Crystal record: Nb3GeS4O (P-6m2)

This crystal was modelled from V3GeS4O (P-6m2; itself a randomly generated crystal) by replacing V by Nb.

We optimised the atoms and lattice with plane-wave PBE in VASP, keeping the symmetry. We then ran LAK (VASP) on the result. For comparison we relaxed it with the machine-learned potential CHGNet 0.3.0.

Computing times, on virtual CPUs of a shared server
Method | k-points | One run
PBE (VASP) | 5×5×9 | 3.2 min on 1 CPU
LAK (VASP) | 5×5×9 | 7 min on 2 CPUs
CHGNet 0.3.0 | n/a | under 1 s on 1 CPU
One run is the wall time to compute the 9-atom cell from scratch, at fixed geometry with those k-points, plus any analysis of its bands, orbitals and charges, which differs between methods.

A machine-learned potential finds that this structure, once disturbed, distorts and gains at least 259 meV per atom. The formation energy's elemental references include the S8 molecule. The density of states is a broadened average over interpolated bands, and can be 20% or more from the value at the Fermi level itself.

Property | Method and value
Formation energy (eV/atom) | PBE gives −0.543
Volume per atom (Å³) | PBE gives 19.32, CHGNet 0.3.0 gives 18.15
Density of states at E_F (states/eV per atom) | PBE gives 0.45, LAK gives 0.32

It has no band gap in PBE, and the states at the Fermi level are mainly Nb d.

At 0 K, CHGNet 0.3.0 finds almost no stiffness against one strain.

data_Nb3GeS4O
_symmetry_space_group_name_H-M 'P-6m2'
_symmetry_Int_Tables_number 187
_cell_length_a 7.376
_cell_length_b 7.376
_cell_length_c 3.69
_cell_angle_alpha 90
_cell_angle_beta 90
_cell_angle_gamma 120
loop_
_atom_site_label
_atom_site_fract_x
_atom_site_fract_y
_atom_site_fract_z
O1 0.6667 0.3333 0.5
S1 0.2953 0.1476 0
S2 0.3333 0.6667 0.5
Nb1 0.1223 0.2445 0.5
Ge1 0.6667 0.3333 0